Relaxed structures: La2Pt8P

One point defect at a time was put into La2Pt8P: La vacancy; Pt-on-La antisite; Pt vacancy (site 1 of 5). The perfect cell has 33 atoms. Its lattice was held, and the atoms relaxed.

A neutral La vacancy in La2Pt8P (Cm), 33-atom cell, relaxed in r2SCAN:
32
Lattice="4.2794 0 5.4407 -4.2794 -8.7963 2.7204 4.2794 -8.7963 -2.7204" pbc="T T T"
Pt -0.011 -12.308 0.02
Pt 2.166 -10.729 0.02
Pt 0.007 -8.791 0.043
Pt 2.149 -6.862 0.004
La 0.013 -2.207 0.025
Pt 4.272 -8.795 0.074
Pt -0.006 -5.317 0.09
P 2.105 -8.776 1.21
P 6.42 -8.797 1.219
Pt 2.133 -13.214 1.33
Pt 2.145 -4.345 1.322
Pt 4.282 -14.115 2.606
Pt 2.137 -15.669 2.746
Pt 0.001 -14.059 2.71
La 4.267 -10.998 2.714
La 0 -10.947 2.726
La 4.223 -6.584 2.75
Pt -0.001 -3.644 2.716
Pt 4.289 -3.511 2.689
Pt 2.113 -1.938 2.755
Pt -2.144 -8.797 3.443
Pt 2.139 -8.801 3.424
Pt 6.426 -8.784 3.44
Pt 2.167 -13.159 4.038
Pt 6.385 -13.146 4.037
Pt 2.173 -4.425 4.053
Pt 6.391 -4.44 4.051
La 4.339 -15.373 5.397
Pt 2.13 -6.874 5.438
Pt 2.137 -10.701 5.482
Pt 0 -8.793 5.538
P 2.18 -8.761 6.67

A neutral La vacancy in La2Pt8P (Cm), 33-atom cell, relaxed in PBEsol:
32
Lattice="4.2488 0 5.4064 -4.2488 -8.7126 2.7032 4.2488 -8.7126 -2.7032" pbc="T T T"
Pt -0.011 -12.197 0.016
Pt 2.154 -10.632 0.019
Pt 0.008 -8.711 0.018
Pt 2.137 -6.791 -0.002
La 0.014 -2.176 0.017
Pt 4.242 -8.712 0.054
Pt -0.006 -5.256 0.087
P 2.087 -8.691 1.224
P 6.374 -8.716 1.23
Pt 2.115 -13.085 1.32
Pt 2.132 -4.309 1.313
Pt 4.251 -13.969 2.585
Pt 2.12 -15.514 2.726
Pt 0.002 -13.916 2.69
La 4.237 -10.882 2.69
La -0.001 -10.831 2.702
La 4.202 -6.536 2.725
Pt -0.002 -3.618 2.693
Pt 4.259 -3.484 2.667
Pt 2.094 -1.927 2.731
Pt 2.121 -8.714 3.433
Pt 6.381 -8.705 3.444
Pt -2.128 -8.711 3.452
Pt 2.153 -13.037 4.012
Pt 6.334 -13.027 4.01
Pt 2.162 -4.38 4.026
Pt 6.344 -4.392 4.025
La 4.299 -15.243 5.361
Pt 2.122 -10.604 5.444
Pt 2.115 -6.803 5.4
Pt 0 -8.712 5.483
P 2.168 -8.676 6.65

A neutral Pt-on-La antisite in La2Pt8P (Cm), 33-atom cell, relaxed in r2SCAN:
33
Lattice="4.2794 0 5.4407 -4.2794 -8.7963 2.7204 4.2794 -8.7963 -2.7204" pbc="T T T"
Pt -0.003 -12.289 0.028
Pt 2.202 -10.716 0.013
Pt 0.043 -8.816 0.046
Pt 2.2 -6.883 -0.004
La 0.019 -2.232 0.019
Pt 4.304 -8.812 0.053
Pt 0.042 -5.343 0.17
P 2.144 -8.78 1.213
P 6.436 -8.817 1.206
Pt 2.205 -4.364 1.326
Pt 2.128 -13.099 1.379
Pt 4.334 -14.156 2.498
Pt 2.183 -15.697 2.716
Pt 0.045 -14.076 2.724
La 4.259 -10.992 2.704
La 0.038 -10.945 2.746
Pt -1.046 -6.366 2.702
Pt 0.031 -3.711 2.696
Pt 4.336 -3.524 2.684
Pt 2.116 -1.962 2.716
La 4.264 -6.592 2.776
Pt 6.446 -8.81 3.425
Pt 2.133 -8.746 3.427
Pt -2.007 -8.772 3.466
Pt 6.346 -13.067 3.993
Pt 2.244 -4.426 4.046
Pt 2.222 -13.198 4.053
Pt 6.415 -4.463 4.064
La 4.351 -15.364 5.386
Pt 2.162 -10.717 5.465
Pt 2.196 -6.915 5.51
Pt 0.039 -8.802 5.557
P 2.201 -8.83 6.689

A neutral Pt-on-La antisite in La2Pt8P (Cm), 33-atom cell, relaxed in PBEsol:
33
Lattice="4.2488 0 5.4064 -4.2488 -8.7126 2.7032 4.2488 -8.7126 -2.7032" pbc="T T T"
Pt -0.002 -12.17 0.025
Pt 2.194 -10.621 0.013
Pt 0.043 -8.73 0.024
Pt 4.275 -8.728 0.033
Pt 2.188 -6.81 -0.01
La 0.02 -2.201 0.009
Pt 0.041 -5.284 0.169
P 2.128 -8.694 1.227
P 6.39 -8.733 1.218
Pt 2.191 -4.328 1.317
Pt 2.109 -12.988 1.359
Pt 4.299 -14.012 2.475
Pt 2.161 -15.537 2.7
Pt 0.043 -13.928 2.704
La 4.228 -10.878 2.679
La 0.037 -10.829 2.72
Pt -1.029 -6.328 2.674
Pt 0.031 -3.685 2.676
Pt 4.308 -3.495 2.657
Pt 2.101 -1.952 2.701
La 4.243 -6.542 2.751
Pt 2.113 -8.659 3.436
Pt 6.401 -8.728 3.431
Pt -2.008 -8.697 3.479
Pt 2.211 -13.073 4.022
Pt 6.296 -12.954 3.969
Pt 2.236 -4.387 4.019
Pt 6.368 -4.409 4.037
La 4.315 -15.23 5.352
Pt 2.146 -10.612 5.422
Pt 0.037 -8.717 5.506
Pt 2.176 -6.839 5.473
P 2.189 -8.739 6.673

A neutral Pt vacancy (site 1 of 5) in La2Pt8P (Cm), 33-atom cell, relaxed in r2SCAN:
32
Lattice="4.2794 0 5.4407 -4.2794 -8.7963 2.7204 4.2794 -8.7963 -2.7204" pbc="T T T"
Pt 0.011 -12.368 0.001
Pt 2.143 -10.751 0.035
Pt 2.143 -6.842 0.035
Pt 0.011 -5.225 0.001
Pt 0.053 -8.796 0.06
Pt 4.234 -8.796 0.054
P 2.145 -8.796 1.241
P 6.33 -8.796 1.215
Pt 2.156 -13.274 1.322
Pt 2.156 -4.319 1.322
Pt 4.277 -14.161 2.708
Pt -0.011 -14.011 2.693
La 0.012 -10.959 2.717
La 4.289 -11.028 2.711
La 0.012 -6.634 2.717
La 4.289 -6.564 2.711
Pt -0.011 -3.581 2.693
Pt 4.277 -3.432 2.708
Pt 2.088 -15.677 2.76
Pt 2.088 -1.916 2.76
Pt 6.41 -8.796 3.448
Pt -2.23 -8.796 3.454
Pt 2.221 -8.796 3.475
Pt 2.138 -13.135 4.035
Pt 2.138 -4.457 4.035
La 4.256 -15.414 5.428
La 4.256 -2.179 5.428
Pt 2.187 -10.711 5.484
Pt 2.187 -6.882 5.484
P 2.247 -8.796 6.66
Pt 2.123 -13.219 6.75
Pt 2.123 -4.373 6.75

A neutral Pt vacancy (site 1 of 5) in La2Pt8P (Cm), 33-atom cell, relaxed in PBEsol:
32
Lattice="4.2488 0 5.4064 -4.2488 -8.7126 2.7032 4.2488 -8.7126 -2.7032" pbc="T T T"
Pt 0.011 -12.253 -0.002
Pt 2.128 -10.651 0.03
Pt 0.051 -8.713 0.043
Pt 4.205 -8.713 0.039
Pt 2.128 -6.774 0.03
Pt 0.011 -5.172 -0.002
P 6.288 -8.713 1.222
Pt 2.14 -13.143 1.311
P 2.128 -8.713 1.252
Pt 2.14 -4.282 1.311
Pt 2.074 -15.521 2.736
Pt 4.247 -14.008 2.687
Pt -0.011 -13.874 2.674
La 4.258 -10.907 2.689
La 0.011 -10.843 2.691
La 0.011 -6.582 2.691
La 4.258 -6.518 2.689
Pt -0.011 -3.551 2.674
Pt 4.247 -3.417 2.687
Pt 2.074 -1.904 2.736
Pt 6.368 -8.713 3.448
Pt -2.209 -8.713 3.456
Pt 2.199 -8.713 3.478
Pt 2.123 -13.015 4.008
Pt 2.123 -4.41 4.008
La 4.226 -15.273 5.393
Pt 2.171 -10.615 5.443
Pt 2.171 -6.81 5.443
La 4.226 -2.152 5.393
P 2.229 -8.713 6.635
Pt 2.108 -13.089 6.708
Pt 2.108 -4.336 6.708
